Relaxed point defects in W2C (Pbcn)

Each is one defect in a periodic cell, named by the atoms that it adds and removes. Nearby atoms may have rearranged, and its site needn't be the most stable one. Unless it was free, the lattice is the bulk crystal's, which may come from another functional.

One interstitial Ne atom (C24NeW48), relaxed in PBEsol with the lattice free:
73
Lattice="4.748 -6.0593 5.1743 4.7642 -6.0579 -5.1873 14.2698 0.0011 -0.022" pbc="T T T"
C 16.657 -6.815 -3.964
C 7.161 -6.796 -3.895
C 11.898 -6.785 -3.906
W 17.815 -8.307 -3.087
W 8.324 -8.336 -3.039
W 13.033 -8.325 -3.016
W 8.372 -5.316 -3
W 13.125 -5.298 -3.044
W 17.9 -5.269 -3.028
W 5.939 -6.793 -2.19
W 10.684 -6.798 -2.196
W 15.444 -6.816 -2.196
W 10.643 -3.866 -2.181
W 5.986 -3.758 -2.161
W 15.509 -3.778 -2.209
C 19.034 -8.339 -1.353
C 9.531 -8.344 -1.321
C 14.272 -8.329 -1.311
C 7.139 -5.314 -1.305
C 11.897 -5.321 -1.326
C 16.667 -5.319 -1.34
C 4.766 -2.277 -1.302
C 14.243 -2.25 -1.342
C 9.563 -2.243 -1.324
Ne 11.905 -1.709 -1.336
W 17.82 -9.832 -0.479
W 17.872 -6.81 -0.473
W 13.158 -3.869 -0.486
W 8.285 -3.76 -0.453
W 8.307 -9.805 -0.434
W 13.075 -9.823 -0.442
W 8.365 -6.794 -0.444
W 13.099 -6.803 -0.449
W 3.559 -3.778 -0.441
W 8.331 -0.756 -0.44
W 3.601 -0.74 -0.431
W 13.413 -0.441 -0.244
W 20.212 -11.411 0.329
W 15.441 -5.27 0.344
W 15.441 -11.351 0.405
W 10.762 -11.291 0.439
W 10.729 -8.313 0.405
W 15.504 -8.326 0.414
W 20.267 -8.327 0.354
W 5.925 -5.307 0.405
W 10.648 -5.308 0.379
W 5.971 -2.273 0.411
W 15.514 -2.271 0.359
W 10.589 -2.319 0.553
C 19.105 -9.887 1.201
C 14.285 -3.724 1.249
C 9.53 -9.792 1.288
C 14.261 -9.813 1.265
C 7.148 -6.797 1.261
C 11.882 -6.78 1.265
C 16.661 -6.824 1.289
C 4.754 -3.779 1.287
C 9.446 -3.808 1.306
W 17.972 -8.37 1.955
W 13.043 -8.335 2.149
W 17.863 -5.336 2.142
W 13.038 -5.222 2.094
W 8.304 -8.331 2.16
W 8.331 -5.316 2.164
W 15.136 -6.5 2.75
W 5.942 -6.81 2.987
W 10.683 -6.799 2.989
W 5.977 -3.774 2.988
W 10.699 -3.767 3.007
W 15.507 -3.741 2.952
C 16.66 -5.361 3.835
C 7.138 -5.306 3.873
C 11.879 -5.306 3.862
